Relaxed crystal structures

HfO2 (Pmn21), relaxed in PBE0:
{"group": "Pmn2_1", "cell": {"a": 3.428, "b": 5.159, "c": 3.781}, "sites": [["Hf", "2a", 0, 0.238, 0], ["O", "2a", 0, 0.0542, 0.4936], ["O", "2a", 0, 0.5683, 0.3475]]}

CaHfO3 (R3c), relaxed in PBE0:
{"group": "R3c", "cell": {"a": 5.627, "c": 14.261}, "sites": [["Ca", "6a", 0, 0, 0.283], ["Hf", "6a", 0, 0, 0.0089], ["O", "18b", 0.0782, 0.3466, 0.0802]]}

Hf3O4F4 (Cmmm), relaxed in PBE0:
{"group": "Cmmm", "cell": {"a": 6.547, "b": 10.97, "c": 4.166}, "sites": [["Hf", "2a", 0, 0, 0], ["Hf", "4i", 0, 0.3017, 0], ["O", "8p", 0.1928, 0.1455, 0], ["F", "2b", 0.5, 0, 0], ["F", "2d", 0, 0, 0.5], ["F", "4j", 0, 0.3093, 0.5]]}

Th3O4F4 (Cmmm), relaxed in PBE0:
{"group": "Cmmm", "cell": {"a": 7.17, "b": 12.304, "c": 4.689}, "sites": [["Th", "2a", 0, 0, 0], ["Th", "4i", 0, 0.3039, 0], ["O", "8p", 0.1887, 0.1478, 0], ["F", "2b", 0.5, 0, 0], ["F", "2d", 0, 0, 0.5], ["F", "4j", 0, 0.3097, 0.5]]}

BeHfO3 (R-3c), relaxed in PBE0:
{"group": "R-3c", "cell": {"a": 4.922, "c": 14.951}, "sites": [["Be", "6a", 0, 0, 0.25], ["Hf", "6b", 0, 0, 0], ["O", "18e", 0.3152, 0, 0.25]]}
